Relaxed structures from a DFT study of the reaction O-Hf(NEtMe)3* + H2Se → O-Hf(NEtMe)2(SeH)* + HNEtMe (co-reactant's ligand exchange; following O-H* + Hf(NEtMe)4 → O-Hf(NEtMe)3* + HNEtMe; the grafted Hf is bonded to one O and one OH of the surface) on α-cristobalite SiO2(101) with 4.9 single silanols per nm²

They can include metastable forms and reference structures, such as a clean host or a free molecule. Learned potentials proposed many of the starting structures, and made any amorphous part.

A slab (C6H32HfN2O64SeSi32), relaxed in r2SCAN+rVV10 with the first 40 atoms held:
138
Lattice="12.8567 0 0 -2.0524 12.6918 0 0 0 27.5" pbc="T T F"
H 7.08 2.814 6
H 3.353 5.987 6
H -0.375 9.16 6
H 8.755 12.333 6
H 1.73 0.184 6.474
H 10.859 3.357 6.474
H 7.132 6.53 6.474
H 3.405 9.703 6.474
O 5.86 1.102 7.332
O 2.133 4.275 7.332
O 11.262 7.448 7.332
O 7.535 10.621 7.332
Si 6.589 2.542 7.355
Si 2.862 5.715 7.355
Si -0.866 8.888 7.355
Si 8.264 12.061 7.355
Si 2.254 0.295 7.843
O 9.267 0.518 7.773
Si 11.383 3.467 7.843
O 5.539 3.691 7.773
Si 7.656 6.64 7.843
O 1.812 6.864 7.773
Si 3.929 9.813 7.843
O 10.941 10.037 7.773
O 0 2.816 7.898
O 9.129 5.989 7.898
O 5.402 9.162 7.898
O 1.675 12.335 7.898
Si 5.232 0.017 8.345
O 2.383 1.84 8.29
Si 1.505 3.19 8.345
O 11.512 5.013 8.29
Si 10.634 6.363 8.345
O 7.785 8.186 8.29
Si 6.907 9.536 8.345
O 4.058 11.358 8.29
O 7.806 2.577 8.414
O 4.078 5.75 8.414
O 0.351 8.923 8.414
O 9.481 12.096 8.414
Si 1.65 8.062 8.847
Si 9.106 1.72 8.853
O 10.407 2.675 8.865
Si 5.379 4.894 8.853
O 6.68 5.85 8.862
O 2.95 9.022 8.863
Si 10.783 11.237 8.857
O -0.775 12.196 8.862
O 5.209 0.652 9.832
O 1.518 3.846 9.814
O 10.649 7.008 9.823
O 6.935 10.193 9.817
O 1.462 7.44 10.325
O 8.913 1.152 10.357
O 5.202 4.33 10.356
O 10.616 10.667 10.362
O 0.051 2.191 11.226
Si 0.831 3.612 11.248
O 5.435 8.554 11.205
Si 6.246 9.954 11.247
Si 4.544 0.468 11.292
O 9.178 5.37 11.251
Si 9.972 6.782 11.264
O 1.685 11.761 11.332
O 3.575 1.71 11.638
O -0.199 4.818 11.566
O 8.963 8.001 11.589
O 5.233 11.172 11.575
Si 9.388 1.376 11.89
Si 5.663 4.576 11.891
Si 1.925 7.693 11.854
Si 11.071 10.891 11.905
O 10.856 0.77 12.148
O 3.4 7.099 12.137
O 7.123 3.953 12.172
O 5.801 6.15 12.23
O 2.037 9.267 12.153
O -0.328 10.278 12.209
O 9.492 2.942 12.261
Si 4.942 7.509 12.35
O -1.681 12.464 12.257
O 5.749 0.484 12.381
Si 12.406 1.153 12.373
O 1.98 3.657 12.379
Si 8.673 4.327 12.392
O 11.129 6.804 12.396
O 7.392 9.968 12.388
Si 1.236 10.645 12.431
Si -0.405 5.931 12.728
Si 8.725 9.118 12.74
Si 5.005 12.301 12.704
O 8.335 0.584 12.842
Si 3.32 2.841 12.782
O 4.588 3.845 12.847
O 0.87 6.922 12.812
O 9.986 10.124 12.836
O -0.226 1.855 13.827
O 5.178 8.22 13.801
O 8.921 5.002 13.854
O 1.619 11.164 13.895
O -0.742 5.199 14.144
H 6.081 8.169 14.145
O 4.667 11.531 14.128
H 0.665 1.787 14.198
O 2.961 2.196 14.217
H 9.831 4.962 14.181
O 8.37 8.393 14.156
H 4.947 10.604 14.211
H -0.354 4.33 14.297
H 8.759 7.528 14.327
H 3.697 1.923 14.811
H 2.186 8.346 14.77
H -0.349 12.588 14.86
H -0.809 10.904 15.102
H 6.527 1.445 15.207
Hf 2.657 11.469 15.538
C -0.854 11.902 15.543
H -1.902 12.198 15.614
C 2.051 8.231 15.847
H 1.765 7.196 16.036
Se 5.423 1.238 16.153
H 1.223 8.873 16.162
H 4.127 7.888 16.269
N 3.763 9.945 16.303
H 5.85 9.584 16.441
C 3.334 8.584 16.577
H 5.359 11.264 16.722
C 5.067 10.222 16.88
N 1.198 11.587 16.938
C -0.218 11.923 16.918
H 1.692 0.223 17.376
H -0.753 11.215 17.57
H 3.2 8.444 17.663
H 5.076 10.042 17.965
C 1.646 11.447 18.319
H 2.713 11.219 18.368
H 1.105 10.639 18.83
H 1.478 12.373 18.885

A slab (C6H32HfN2O64SeSi32), relaxed in r2SCAN+rVV10 with the first 40 atoms held:
138
Lattice="12.8567 0 0 -2.0524 12.6918 0 0 0 27.5" pbc="T T F"
H 7.08 2.814 6
H 3.353 5.987 6
H -0.375 9.16 6
H 8.755 12.333 6
H 1.73 0.184 6.474
H 10.859 3.357 6.474
H 7.132 6.53 6.474
H 3.405 9.703 6.474
O 5.86 1.102 7.332
O 2.133 4.275 7.332
O 11.262 7.448 7.332
O 7.535 10.621 7.332
Si 6.589 2.542 7.355
Si 2.862 5.715 7.355
Si -0.866 8.888 7.355
Si 8.264 12.061 7.355
Si 2.254 0.294 7.843
O 9.266 0.518 7.774
Si 11.383 3.467 7.843
O 5.539 3.691 7.774
Si 7.656 6.64 7.843
O 1.812 6.864 7.774
Si 3.929 9.813 7.843
O 10.942 10.037 7.774
O 0 2.816 7.898
O 9.129 5.989 7.898
O 5.402 9.162 7.898
O 1.675 12.335 7.898
Si 5.232 0.017 8.345
O 2.383 1.84 8.29
Si 1.505 3.19 8.345
O 11.512 5.013 8.29
Si 10.634 6.363 8.345
O 7.785 8.186 8.29
Si 6.907 9.536 8.345
O 4.058 11.358 8.29
O 7.806 2.577 8.414
O 4.078 5.75 8.414
O 0.351 8.923 8.414
O 9.48 12.096 8.414
Si 1.651 8.063 8.847
Si 9.107 1.719 8.855
O 10.407 2.676 8.865
Si 5.379 4.894 8.853
O 6.68 5.85 8.862
O 2.951 9.022 8.863
Si 10.781 11.237 8.855
O -0.776 12.196 8.863
O 5.214 0.659 9.83
O 1.508 3.843 9.816
O 10.649 7.01 9.822
O 6.934 10.192 9.817
O 1.467 7.441 10.325
O 8.932 1.148 10.361
O 5.202 4.334 10.359
O 10.601 10.66 10.354
O 9.183 5.366 11.247
O 5.435 8.554 11.208
Si 6.245 9.954 11.248
Si 4.541 0.468 11.286
O 0.054 2.194 11.258
Si 0.829 3.617 11.255
Si 9.969 6.782 11.262
O 1.675 11.763 11.3
O 3.575 1.711 11.638
O -0.199 4.824 11.576
O 8.953 7.995 11.586
O 5.232 11.17 11.577
Si 9.396 1.374 11.899
Si 5.665 4.578 11.893
Si 1.927 7.703 11.854
Si 11.069 10.877 11.894
O 3.399 7.105 12.148
O 2.046 9.278 12.144
O 10.863 0.774 12.185
O 7.126 3.956 12.172
O 5.799 6.152 12.238
O -0.329 10.257 12.172
O -1.675 12.448 12.249
O 9.493 2.941 12.263
O 5.739 0.474 12.383
Si 12.42 1.14 12.397
O 1.989 3.674 12.373
Si 8.677 4.327 12.392
O 11.124 6.81 12.397
Si 4.941 7.512 12.356
O 7.391 9.969 12.389
Si 1.228 10.651 12.406
Si -0.406 5.945 12.73
Si 8.722 9.113 12.739
Si 5.001 12.3 12.706
O 8.33 0.585 12.84
Si 3.321 2.847 12.777
O 0.867 6.938 12.811
O 9.988 10.111 12.83
O 4.596 3.841 12.851
O 5.182 8.226 13.807
O -0.178 1.8 13.864
O 8.926 5.004 13.853
O 1.585 11.194 13.863
H 6.088 8.171 14.146
O 4.663 11.532 14.133
H 0.74 1.797 14.176
O 2.945 2.21 14.212
H 9.835 4.965 14.18
O -0.745 5.229 14.155
O 8.362 8.39 14.155
H 4.981 10.62 14.224
H 8.766 7.536 14.339
H -0.309 4.393 14.353
H 2.228 8.414 14.714
H 3.672 1.941 14.822
H -0.933 10.526 15.133
H 6.44 1.472 15.197
H 2.122 0.103 15.39
Hf 2.618 11.486 15.527
H 10.704 11.756 15.499
C 2.055 8.23 15.777
H 1.809 7.175 15.893
C -1.288 11.22 15.899
H 1.187 8.817 16.089
Se 5.367 1.255 16.176
H 4.128 7.956 16.26
C -0.182 12.2 16.274
N 3.659 9.99 16.402
C 3.292 8.596 16.576
H 5.754 9.718 16.596
H -1.627 10.638 16.757
N 1.037 11.554 16.764
H 5.177 11.362 16.924
H 1.506 0.22 17.029
C 4.93 10.302 17.035
H 3.126 8.387 17.645
H 4.91 10.081 18.11
C 0.9 11.019 18.104
H 0.124 10.245 18.164
H 1.841 10.574 18.426
H 0.632 11.809 18.819

A slab (C6H32HfN2O64SeSi32), relaxed in r2SCAN+rVV10 with the first 40 atoms held:
138
Lattice="12.8567 0 0 -2.0524 12.6918 0 0 0 27.5" pbc="T T F"
H 7.08 2.814 6
H 3.353 5.987 6
H -0.375 9.16 6
H 8.755 12.333 6
H 1.73 0.184 6.474
H 10.859 3.357 6.474
H 7.132 6.53 6.474
H 3.405 9.703 6.474
O 5.86 1.102 7.332
O 2.133 4.275 7.332
O 11.262 7.448 7.332
O 7.535 10.621 7.332
Si 6.589 2.542 7.355
Si 2.862 5.715 7.355
Si -0.866 8.888 7.355
Si 8.264 12.061 7.355
Si 2.254 0.295 7.843
O 9.267 0.518 7.773
Si 11.383 3.467 7.843
O 5.539 3.691 7.773
Si 7.656 6.64 7.843
O 1.812 6.864 7.773
Si 3.929 9.813 7.843
O 10.941 10.037 7.773
O 0 2.816 7.898
O 9.129 5.989 7.898
O 5.402 9.162 7.898
O 1.675 12.335 7.898
Si 5.232 0.017 8.345
O 2.383 1.84 8.29
Si 1.505 3.19 8.345
O 11.512 5.013 8.29
Si 10.634 6.363 8.345
O 7.785 8.186 8.29
Si 6.907 9.536 8.345
O 4.058 11.358 8.29
O 7.806 2.577 8.414
O 4.078 5.75 8.414
O 0.351 8.923 8.414
O 9.481 12.096 8.414
Si 9.102 1.72 8.845
O 10.407 2.672 8.865
Si 5.38 4.893 8.851
O 6.681 5.85 8.863
Si 1.65 8.068 8.859
O 2.957 9.017 8.863
Si 10.775 11.238 8.853
O -0.774 12.188 8.865
O 5.315 0.644 9.823
O 10.665 6.999 9.826
O 6.909 10.174 9.828
O 1.533 3.776 9.852
O 8.872 1.143 10.333
O 10.528 10.683 10.349
O 5.205 4.32 10.35
O 1.453 7.537 10.375
O 1.747 11.657 11.147
Si 4.584 0.381 11.229
O 9.214 5.315 11.226
O 0.032 2.151 11.293
Si 0.891 3.526 11.311
Si 9.999 6.733 11.265
O 5.488 8.492 11.258
Si 6.26 9.914 11.278
O 3.59 1.617 11.5
O -0.083 4.775 11.64
O 8.971 7.928 11.61
O 5.23 11.104 11.649
Si 9.374 1.338 11.855
Si 5.663 4.519 11.89
Si 1.914 7.747 11.917
Si 11.035 10.851 11.877
O 10.824 0.668 12.044
O -0.345 10.227 12.013
O 9.526 2.899 12.248
O 7.144 3.922 12.153
O 3.384 7.126 12.15
O 5.75 6.081 12.29
O 2.017 9.306 12.341
Si 1.17 10.69 12.327
O -1.712 12.402 12.325
O 5.7 0.362 12.414
Si 12.349 1.084 12.39
Si 8.698 4.28 12.367
O 11.154 6.731 12.396
Si 4.935 7.47 12.397
O 7.436 9.932 12.387
O 2.035 3.476 12.455
O 8.299 0.607 12.817
Si 3.397 2.639 12.753
O 4.627 3.708 12.821
Si -0.363 5.901 12.766
Si 8.742 9.054 12.752
O 10.021 10.038 12.844
Si 5.018 12.253 12.768
O 0.871 6.942 12.861
O 1.301 11.503 13.702
O 12.481 1.799 13.843
O 8.938 4.955 13.836
O 5.129 8.151 13.864
O 3.353 1.794 14.105
H 9.855 4.941 14.146
O -0.706 5.177 14.187
H 6.041 8.248 14.17
O 8.388 8.332 14.169
H 6.295 2.09 14.32
H -0.339 4.296 14.324
H 8.712 7.433 14.294
O 4.866 11.647 14.266
H 4.465 10.778 14.372
H -0.033 1.273 14.583
H 1.232 9.27 15.117
Hf 3.699 0.072 15.159
C 6.443 2.022 15.397
H 7.132 1.206 15.609
H 4.509 2.474 15.687
H 6.878 2.964 15.741
H -0.035 10.322 15.754
N 5.14 1.758 16.049
C 0.762 9.628 16.032
Se 1.507 0.644 16.426
H 0.291 8.776 16.527
N 2.496 11.436 16.496
H 4.354 12.363 16.859
C 1.791 10.236 16.973
H 2.538 9.46 17.189
H 4.328 10.636 17.16
C 3.734 11.557 17.243
H -0.635 12.151 17.284
H 5.74 4.055 17.448
C 5.194 1.953 17.525
H 4.002 3.751 17.602
H 6.158 1.585 17.877
C 4.992 3.407 17.909
H 1.313 10.465 17.941
H 4.421 1.329 17.978
H 3.56 11.729 18.316
H 5.066 3.53 18.991
